Relaxed crystal structures

Mg3Cl5F (P31m), relaxed in r2SCAN+rVV10:
{"group": "P31m", "cell": {"a": 6.102, "c": 5.87}, "sites": [["Mg", "3c", 0.314, 0, 0], ["F", "1a", 0, 0, 0.1251], ["Cl", "2b", "1/3", "2/3", 0.2359], ["Cl", "3c", 0.6581, 0, 0.7589]]}

Mg2ScCl7 (C2/m), relaxed in r2SCAN+rVV10:
{"group": "C2/m", "cell": {"a": 6.275, "b": 25.601, "c": 5.847, "beta": 89.7}, "sites": [["Mg", "4g", 0, 0.1413, 0], ["Mg", "4g", 0, 0.2845, 0], ["Sc", "4g", 0, 0.4302, 0], ["Cl", "4i", 0.3471, 0, 0.2426], ["Cl", "8j", 0.333, 0.1437, 0.2376], ["Cl", "8j", 0.3321, 0.2855, 0.2322], ["Cl", "8j", 0.3198, 0.4237, 0.2367]]}
